Relaxed surfaces of HN3Mo3 (P-3m1)

Miller indices refer to the conventional cell with roughly a = 2.9 Å, c = 18.8 Å. A slab's termination, or an adsorbate's site, needn't be the most stable one. Unless it was free, the lattice is the bulk crystal's, which may come from another functional.

A (0001) slab (4 H, 12 Mo and 12 N atoms), relaxed in r2SCAN with the first 14 atoms held:
28
Lattice="2.8737 0 0 0 4.9774 0 0 0 33.0991" pbc="T T F"
Mo 0 1.659 12.574
Mo 1.437 4.148 12.574
N 1.437 0.83 14.018
N 0 3.318 14.018
Mo 0 1.659 15.389
Mo 1.437 4.148 15.389
H 0 0 16.55
H 1.437 2.489 16.55
Mo 1.437 0.83 17.71
Mo 0 3.318 17.71
N 0 1.659 19.081
N 1.437 4.148 19.081
Mo 1.437 0.83 20.525
Mo 0 3.318 20.525
H 0 4.962 7.531
N 0 4.97 8.543
N 1.437 2.481 8.586
Mo 0 1.689 9.757
Mo 1.437 4.111 9.751
N 0 0.001 11.11
N 1.437 2.493 11.155
N 0 4.973 21.944
N 1.437 2.488 21.99
Mo 1.437 0.8 23.342
Mo 0 3.355 23.348
N 0 0.008 24.513
N 1.437 2.496 24.556
H 1.437 2.504 25.568

A (0001) slab (2 H, 6 Mo and 6 N atoms), relaxed in r2SCAN with the first 6 atoms held:
14
Lattice="2.8737 0 0 -1.4369 2.4887 0 0 0 31.8321" pbc="T T F"
Mo 0 1.659 12.574
N 1.437 0.83 14.018
Mo 0 1.659 15.389
H 0 0 16.55
Mo 1.437 0.83 17.71
N 0 1.659 19.081
H 0 0 7.497
N 0 0 8.51
Mo 0 1.659 9.736
N 0 0 11.078
Mo 1.437 0.83 20.537
N 0 0 21.94
Mo 1.437 0.83 23.397
N 0 0 24.511
